Relaxed structures from a DFT study of Sb on Si's site at the 90° Shockley partial in Si (Fd-3m)

They can include metastable forms and reference structures, such as a clean host or a free molecule. Learned potentials proposed many of the starting structures, and made any amorphous part.

The defect in the dipole's cell (SbSi575, charge +1), relaxed in r2SCAN:
576
Lattice="18.8433 -18.9121 -0.0004 21.0148 18.9121 -0.0003 0 0 15.3992" pbc="T T T"
Si 23.081 -12.989 0.045
Si 18.672 -12.199 0.042
Si 25.254 -12.157 0.035
Si 11.934 -9.847 0.035
Si 14.172 -9.046 0.001
Si 9.711 -5.784 0.048
Si 30.723 5.796 0.048
Si 28.515 9.861 0.028
Si 15.163 12.171 0.035
Si 21.761 12.222 0.035
Si 17.335 13.008 0.041
Si 23.974 13.009 0.044
Si 21.006 -16.147 0.106
Si 16.555 -15.344 0.096
Si 16.457 -12.985 0.051
Si 7.481 -6.652 0.051
Si 9.698 -3.368 0.068
Si 31.775 -2.885 0.127
Si 5.07 -2.742 0.111
Si 35.358 2.764 0.111
Si 8.645 2.898 0.128
Si 30.731 3.381 0.069
Si 4.339 3.571 0.103
Si 32.953 6.666 0.054
Si 17.238 15.361 0.103
Si 23.872 15.368 0.095
Si 19.41 16.18 0.096
Si 37.941 -0.378 0.196
Si 2.481 0.409 0.198
Si 4.739 -0.387 0.265
Si 35.683 0.409 0.263
Si 31.334 -0.607 0.534
Si 9.09 0.62 0.533
Si 29.064 -0.618 1.422
Si 11.359 0.627 1.421
Si 15.743 -0.398 1.686
Si 22.417 -0.387 1.747
Si 18.006 0.39 1.747
Si 24.68 0.401 1.687
Si 26.37 -5.924 1.839
Si 26.433 -3.586 1.799
Si 13.149 -3.473 1.822
Si 19.901 -3.541 1.822
Si 28.647 -2.9 1.782
Si 15.45 -2.743 1.815
Si 22.138 -2.736 1.811
Si 18.282 2.739 1.809
Si 24.979 2.746 1.814
Si 11.772 2.909 1.781
Si 20.521 3.54 1.821
Si 27.279 3.479 1.821
Si 13.987 3.592 1.798
Si 14.045 5.93 1.838
Si 22.995 8.996 1.753
Si 15.297 -9.836 1.931
Si 21.946 -9.842 1.916
Si 28.515 -9.798 1.861
Si 17.528 -9.052 1.918
Si 24.142 -9.036 1.905
Si 30.734 -6.787 1.857
Si 17.561 -6.69 1.874
Si 24.164 -6.693 1.862
Si 13.088 -5.853 1.879
Si 19.793 -5.899 1.864
Si 20.624 5.901 1.852
Si 27.347 5.859 1.876
Si 22.874 6.649 1.857
Si 16.251 6.698 1.858
Si 9.683 6.798 1.857
Si 16.248 9.043 1.894
Si 11.898 9.809 1.861
Si 18.436 9.863 1.882
Si 25.181 9.856 1.915
Si 20.617 13.042 1.939
Si 17.694 -16.136 2.029
Si 19.892 -15.345 2.023
Si 13.094 -13.014 1.985
Si 19.786 -12.99 1.973
Si 15.32 -12.206 1.97
Si 21.983 -12.196 1.963
Si 10.82 -9.023 1.961
Si 10.83 -6.618 1.961
Si 32.911 -5.979 1.965
Si 6.327 -5.881 1.983
Si 32.855 -3.647 2.04
Si 6.248 -3.507 2.022
Si 34.982 -2.752 2.037
Si 8.47 -2.645 2.03
Si 31.961 2.66 2.03
Si 5.437 2.774 2.038
Si 34.18 3.527 2.023
Si 7.566 3.663 2.04
Si 7.505 5.993 1.967
Si 29.603 6.629 1.961
Si 29.617 9.033 1.959
Si 18.428 12.218 1.966
Si 25.112 12.228 1.96
Si 20.526 15.393 2.013
Si 22.733 16.163 2.026
Si 1.41 -0.39 2.117
Si 39.014 0.416 2.116
Si 34.618 -0.406 2.213
Si 5.807 0.428 2.212
Si 8.086 -0.308 2.393
Si 32.338 0.323 2.393
Si 12.371 -0.307 3.417
Si 28.05 0.313 3.416
Si 25.756 -0.398 3.586
Si 14.664 0.398 3.587
Si 29.65 -3.747 3.733
Si 16.553 -3.539 3.747
Si 23.204 -3.529 3.739
Si 18.814 -2.752 3.743
Si 25.426 -2.741 3.715
Si 12.025 -2.647 3.74
Si 19.083 -0.401 3.679
Si 21.339 0.405 3.679
Si 14.988 2.74 3.715
Si 28.403 2.654 3.739
Si 21.61 2.757 3.743
Si 17.21 3.521 3.739
Si 23.874 3.539 3.747
Si 10.771 3.757 3.733
Si 18.639 -9.839 3.847
Si 25.223 -9.823 3.834
Si 20.853 -9.047 3.836
Si 27.419 -9.049 3.789
Si 14.2 -6.666 3.808
Si 20.885 -6.689 3.793
Si 27.424 -6.729 3.768
Si 29.642 -6.051 3.77
Si 16.454 -5.901 3.794
Si 23.099 -5.886 3.782
Si 17.298 5.873 3.782
Si 23.985 5.903 3.793
Si 10.775 6.062 3.77
Si 19.518 6.648 3.793
Si 12.995 6.738 3.769
Si 26.238 6.669 3.808
Si 19.378 8.992 3.836
Si 12.992 9.058 3.789
Si 15.187 9.837 3.835
Sb 21.784 9.855 3.844
Si 16.555 -15.345 3.947
Si 16.457 -12.985 3.901
Si 23.082 -12.989 3.895
Si 18.672 -12.199 3.892
Si 25.254 -12.157 3.885
Si 11.934 -9.847 3.885
Si 14.172 -9.046 3.851
Si 7.479 -6.653 3.904
Si 9.709 -5.785 3.899
Si 9.696 -3.37 3.919
Si 30.731 3.381 3.919
Si 30.723 5.796 3.898
Si 32.952 6.667 3.904
Si 26.268 9.048 3.851
Si 28.505 9.86 3.884
Si 15.16 12.171 3.886
Si 21.752 12.418 3.894
Si 17.329 13.012 3.895
Si 24.009 13.035 3.902
Si 23.883 15.391 3.947
Si 21.006 -16.146 3.956
Si 31.775 -2.885 3.978
Si 5.081 -2.73 3.962
Si 37.942 -0.382 4.049
Si 2.482 0.409 4.049
Si 35.358 2.763 3.961
Si 8.645 2.898 3.978
Si 4.34 3.571 3.954
Si 17.237 15.364 3.954
Si 19.412 16.174 3.956
Si 4.742 -0.379 4.115
Si 35.684 0.408 4.114
Si 31.334 -0.607 4.384
Si 9.089 0.62 4.384
Si 29.064 -0.618 5.272
Si 11.359 0.627 5.272
Si 15.743 -0.398 5.537
Si 24.68 0.401 5.536
Si 26.433 -3.586 5.648
Si 28.647 -2.9 5.631
Si 22.417 -0.387 5.598
Si 18.006 0.391 5.598
Si 11.772 2.909 5.632
Si 13.987 3.592 5.649
Si 28.515 -9.798 5.711
Si 30.734 -6.787 5.707
Si 17.561 -6.69 5.723
Si 24.164 -6.693 5.712
Si 13.087 -5.853 5.729
Si 19.793 -5.899 5.713
Si 26.369 -5.924 5.689
Si 13.149 -3.473 5.673
Si 19.901 -3.541 5.672
Si 15.45 -2.743 5.666
Si 22.138 -2.736 5.661
Si 18.283 2.739 5.662
Si 24.979 2.746 5.666
Si 20.522 3.54 5.674
Si 27.279 3.479 5.672
Si 14.045 5.93 5.69
Si 20.625 5.901 5.723
Si 27.347 5.859 5.731
Si 16.25 6.698 5.716
Si 22.873 6.653 5.738
Si 9.683 6.798 5.707
Si 11.898 9.809 5.713
Si 13.093 -13.014 5.834
Si 19.786 -12.99 5.823
Si 15.32 -12.206 5.82
Si 21.983 -12.196 5.813
Si 15.296 -9.836 5.78
Si 21.946 -9.842 5.766
Si 17.528 -9.052 5.767
Si 10.82 -9.023 5.811
Si 24.142 -9.036 5.754
Si 10.83 -6.618 5.812
Si 32.911 -5.979 5.817
Si 6.327 -5.88 5.836
Si 7.505 5.993 5.816
Si 29.603 6.629 5.812
Si 16.248 9.043 5.765
Si 29.617 9.033 5.812
Si 18.436 9.863 5.8
Si 25.181 9.856 5.796
Si 18.428 12.219 5.812
Si 25.112 12.228 5.831
Si 17.694 -16.136 5.88
Si 19.891 -15.345 5.873
Si 32.855 -3.647 5.89
Si 6.248 -3.507 5.875
Si 34.982 -2.753 5.89
Si 8.47 -2.645 5.882
Si 31.961 2.66 5.88
Si 5.437 2.774 5.89
Si 34.18 3.527 5.873
Si 7.567 3.663 5.891
Si 22.992 8.996 5.926
Si 20.616 13.042 5.86
Si 20.526 15.394 5.884
Si 22.733 16.163 5.884
Si 1.41 -0.389 5.969
Si 39.014 0.416 5.968
Si 34.618 -0.406 6.064
Si 5.808 0.429 6.066
Si 8.087 -0.308 6.244
Si 32.338 0.323 6.243
Si 12.373 -0.304 7.267
Si 28.05 0.313 7.266
Si 25.756 -0.398 7.436
Si 14.668 0.403 7.437
Si 19.083 -0.402 7.53
Si 21.339 0.404 7.529
Si 27.419 -9.049 7.639
Si 20.885 -6.689 7.643
Si 27.423 -6.729 7.618
Si 29.642 -6.052 7.62
Si 16.454 -5.901 7.643
Si 23.099 -5.886 7.632
Si 29.65 -3.747 7.582
Si 16.553 -3.539 7.597
Si 23.203 -3.53 7.589
Si 18.814 -2.752 7.593
Si 25.426 -2.741 7.565
Si 12.027 -2.645 7.59
Si 14.995 2.747 7.566
Si 28.403 2.654 7.589
Si 21.611 2.754 7.596
Si 17.217 3.534 7.59
Si 23.877 3.53 7.602
Si 10.771 3.757 7.583
Si 17.317 5.891 7.634
Si 10.775 6.062 7.621
Si 12.993 6.738 7.62
Si 19.532 6.692 7.65
Si 12.987 9.058 7.643
Si 23.081 -12.989 7.745
Si 18.672 -12.199 7.741
Si 25.254 -12.157 7.735
Si 11.934 -9.847 7.735
Si 18.639 -9.839 7.697
Si 25.223 -9.824 7.684
Si 14.172 -9.046 7.7
Si 20.853 -9.047 7.685
Si 14.2 -6.666 7.658
Si 9.711 -5.784 7.749
Si 30.723 5.796 7.749
Si 23.985 5.888 7.661
Si 26.235 6.671 7.661
Si 19.564 9.048 7.693
Si 26.283 9.053 7.719
Si 15.18 9.837 7.695
Si 21.773 9.86 7.741
Si 28.515 9.861 7.741
Si 15.163 12.171 7.737
Si 17.335 13.007 7.75
Si 21.006 -16.147 7.806
Si 16.555 -15.344 7.797
Si 16.457 -12.985 7.751
Si 7.481 -6.652 7.757
Si 9.698 -3.368 7.77
Si 31.775 -2.885 7.828
Si 5.07 -2.742 7.813
Si 35.358 2.763 7.811
Si 8.646 2.898 7.828
Si 30.731 3.381 7.769
Si 4.339 3.572 7.804
Si 32.953 6.666 7.754
Si 21.761 12.222 7.75
Si 23.974 13.009 7.759
Si 17.238 15.361 7.804
Si 23.873 15.368 7.799
Si 19.41 16.18 7.817
Si 37.941 -0.378 7.902
Si 2.481 0.409 7.9
Si 4.739 -0.387 7.965
Si 35.683 0.409 7.965
Si 31.334 -0.607 8.234
Si 9.091 0.62 8.234
Si 29.065 -0.619 9.121
Si 11.36 0.628 9.122
Si 15.744 -0.397 9.386
Si 22.417 -0.389 9.448
Si 18.007 0.393 9.448
Si 24.681 0.397 9.388
Si 26.369 -5.925 9.538
Si 26.433 -3.587 9.497
Si 13.15 -3.472 9.522
Si 19.902 -3.541 9.522
Si 28.647 -2.9 9.481
Si 15.451 -2.741 9.515
Si 22.138 -2.737 9.511
Si 18.285 2.741 9.511
Si 24.981 2.74 9.52
Si 11.774 2.91 9.482
Si 20.522 3.545 9.523
Si 27.279 3.478 9.523
Si 13.989 3.594 9.499
Si 14.049 5.932 9.539
Si 15.297 -9.836 9.63
Si 21.946 -9.842 9.616
Si 28.513 -9.798 9.562
Si 17.528 -9.052 9.617
Si 24.141 -9.036 9.604
Si 30.735 -6.787 9.557
Si 17.561 -6.69 9.573
Si 24.164 -6.693 9.561
Si 13.088 -5.852 9.579
Si 19.793 -5.9 9.563
Si 20.631 5.904 9.567
Si 27.347 5.859 9.581
Si 16.254 6.702 9.563
Si 22.864 6.694 9.577
Si 9.682 6.798 9.558
Si 16.275 9.045 9.606
Si 22.906 9.058 9.636
Si 11.895 9.809 9.565
Si 18.47 9.856 9.62
Si 25.136 9.851 9.634
Si 17.694 -16.135 9.73
Si 19.892 -15.344 9.723
Si 13.094 -13.014 9.684
Si 19.786 -12.99 9.673
Si 15.32 -12.206 9.67
Si 21.983 -12.196 9.663
Si 10.824 -9.022 9.662
Si 10.831 -6.618 9.662
Si 32.912 -5.979 9.667
Si 6.323 -5.882 9.686
Si 32.855 -3.648 9.741
Si 6.247 -3.51 9.724
Si 34.983 -2.755 9.74
Si 8.468 -2.646 9.731
Si 31.961 2.66 9.73
Si 5.437 2.771 9.739
Si 34.181 3.526 9.723
Si 7.566 3.661 9.741
Si 7.505 5.993 9.666
Si 29.603 6.629 9.662
Si 29.623 9.033 9.665
Si 18.439 12.211 9.664
Si 25.112 12.221 9.674
Si 20.634 13.01 9.677
Si 20.533 15.367 9.724
Si 22.73 16.159 9.731
Si 1.409 -0.393 9.818
Si 39.016 0.418 9.819
Si 34.618 -0.408 9.914
Si 5.806 0.425 9.914
Si 8.086 -0.309 10.094
Si 32.338 0.322 10.093
Si 12.374 -0.304 11.116
Si 28.051 0.312 11.116
Si 25.758 -0.403 11.286
Si 14.668 0.404 11.286
Si 29.649 -3.746 11.432
Si 16.553 -3.538 11.446
Si 23.204 -3.53 11.439
Si 18.815 -2.751 11.443
Si 25.427 -2.744 11.415
Si 12.027 -2.645 11.439
Si 19.084 -0.401 11.379
Si 21.34 0.405 11.378
Si 14.996 2.748 11.415
Si 28.404 2.653 11.439
Si 21.611 2.755 11.443
Si 17.219 3.537 11.439
Si 23.874 3.541 11.446
Si 10.772 3.758 11.432
Si 18.639 -9.839 11.547
Si 25.221 -9.824 11.534
Si 20.853 -9.047 11.536
Si 27.416 -9.049 11.488
Si 14.201 -6.665 11.508
Si 20.885 -6.689 11.493
Si 27.423 -6.729 11.468
Si 29.642 -6.051 11.47
Si 16.455 -5.901 11.493
Si 23.099 -5.886 11.482
Si 17.321 5.893 11.482
Si 23.977 5.904 11.493
Si 10.776 6.062 11.47
Si 12.995 6.739 11.468
Si 19.535 6.697 11.492
Si 26.23 6.675 11.508
Si 12.996 9.059 11.489
Si 19.569 9.056 11.536
Si 15.193 9.836 11.534
Si 21.782 9.855 11.546
Si 16.554 -15.343 11.646
Si 16.456 -12.985 11.601
Si 23.081 -12.99 11.594
Si 18.671 -12.199 11.591
Si 25.253 -12.157 11.585
Si 11.939 -9.847 11.584
Si 14.175 -9.045 11.551
Si 7.481 -6.653 11.604
Si 9.71 -5.784 11.598
Si 9.698 -3.369 11.619
Si 30.732 3.38 11.618
Si 30.725 5.796 11.598
Si 32.954 6.667 11.603
Si 26.264 9.056 11.55
Si 28.503 9.86 11.584
Si 15.166 12.169 11.585
Si 21.756 12.215 11.592
Si 17.338 13.005 11.595
Si 23.97 13.004 11.601
Si 23.872 15.364 11.646
Si 21.006 -16.148 11.656
Si 31.775 -2.885 11.678
Si 5.068 -2.744 11.662
Si 37.944 -0.387 11.748
Si 2.481 0.407 11.749
Si 35.359 2.761 11.661
Si 8.646 2.898 11.678
Si 4.339 3.57 11.653
Si 17.24 15.358 11.654
Si 19.416 16.168 11.656
Si 4.738 -0.389 11.814
Si 35.686 0.406 11.814
Si 31.334 -0.607 12.084
Si 9.09 0.62 12.083
Si 29.064 -0.619 12.972
Si 11.36 0.628 12.971
Si 15.744 -0.396 13.236
Si 24.681 0.397 13.233
Si 26.433 -3.587 13.349
Si 28.647 -2.9 13.331
Si 22.417 -0.388 13.296
Si 18.007 0.393 13.297
Si 11.774 2.91 13.331
Si 13.989 3.594 13.348
Si 28.513 -9.798 13.41
Si 30.735 -6.787 13.406
Si 17.561 -6.69 13.423
Si 24.164 -6.693 13.412
Si 13.089 -5.852 13.428
Si 19.793 -5.9 13.413
Si 26.369 -5.925 13.389
Si 13.15 -3.472 13.372
Si 19.902 -3.541 13.372
Si 15.451 -2.741 13.365
Si 22.138 -2.737 13.36
Si 18.285 2.741 13.359
Si 24.981 2.74 13.359
Si 20.522 3.545 13.37
Si 27.28 3.478 13.37
Si 14.049 5.932 13.388
Si 20.631 5.904 13.408
Si 27.347 5.859 13.425
Si 16.254 6.702 13.41
Si 22.864 6.694 13.419
Si 9.682 6.798 13.406
Si 22.906 9.059 13.446
Si 11.895 9.809 13.408
Si 13.094 -13.014 13.534
Si 19.786 -12.99 13.522
Si 15.32 -12.206 13.52
Si 21.983 -12.196 13.513
Si 15.297 -9.836 13.481
Si 21.946 -9.842 13.466
Si 17.528 -9.052 13.467
Si 10.824 -9.022 13.508
Si 24.141 -9.036 13.454
Si 10.832 -6.618 13.51
Si 32.913 -5.979 13.514
Si 6.323 -5.882 13.533
Si 7.505 5.993 13.516
Si 29.603 6.629 13.51
Si 16.275 9.045 13.453
Si 29.624 9.033 13.505
Si 18.47 9.856 13.462
Si 25.136 9.851 13.476
Si 18.439 12.21 13.513
Si 25.112 12.222 13.516
Si 20.635 13.01 13.519
Si 17.694 -16.135 13.578
Si 19.892 -15.344 13.572
Si 32.855 -3.648 13.589
Si 6.247 -3.51 13.572
Si 34.983 -2.755 13.587
Si 8.468 -2.646 13.58
Si 31.961 2.66 13.58
Si 5.437 2.771 13.588
Si 34.181 3.526 13.572
Si 7.566 3.661 13.59
Si 20.533 15.367 13.572
Si 22.73 16.159 13.578
Si 1.409 -0.393 13.667
Si 39.016 0.418 13.665
Si 34.619 -0.407 13.762
Si 5.806 0.425 13.762
Si 8.086 -0.309 13.943
Si 32.338 0.323 13.943
Si 12.373 -0.304 14.966
Si 28.05 0.313 14.966
Si 25.756 -0.398 15.136
Si 14.668 0.403 15.136
Si 19.083 -0.402 15.228
Si 21.339 0.404 15.228
Si 27.419 -9.049 15.338
Si 20.885 -6.689 15.343
Si 27.424 -6.729 15.318
Si 29.642 -6.051 15.319
Si 16.454 -5.901 15.343
Si 23.099 -5.886 15.332
Si 29.65 -3.747 15.282
Si 16.553 -3.539 15.296
Si 23.204 -3.53 15.289
Si 18.814 -2.752 15.293
Si 25.426 -2.741 15.265
Si 12.027 -2.645 15.289
Si 14.994 2.747 15.264
Si 28.403 2.654 15.288
Si 21.61 2.755 15.29
Si 17.217 3.534 15.288
Si 23.877 3.529 15.289
Si 10.771 3.757 15.282
Si 17.317 5.891 15.329
Si 23.986 5.887 15.323
Si 10.775 6.062 15.319
Si 12.993 6.738 15.316
Si 19.532 6.691 15.334
Si 12.987 9.058 15.334
Si 18.639 -9.839 15.397
Si 25.223 -9.824 15.384
Si 20.853 -9.047 15.386
Si 14.2 -6.666 15.358
Si 26.236 6.671 15.355
Si 19.565 9.048 15.378
Si 26.283 9.053 15.381
Si 15.179 9.837 15.373
Si 21.774 9.861 15.351
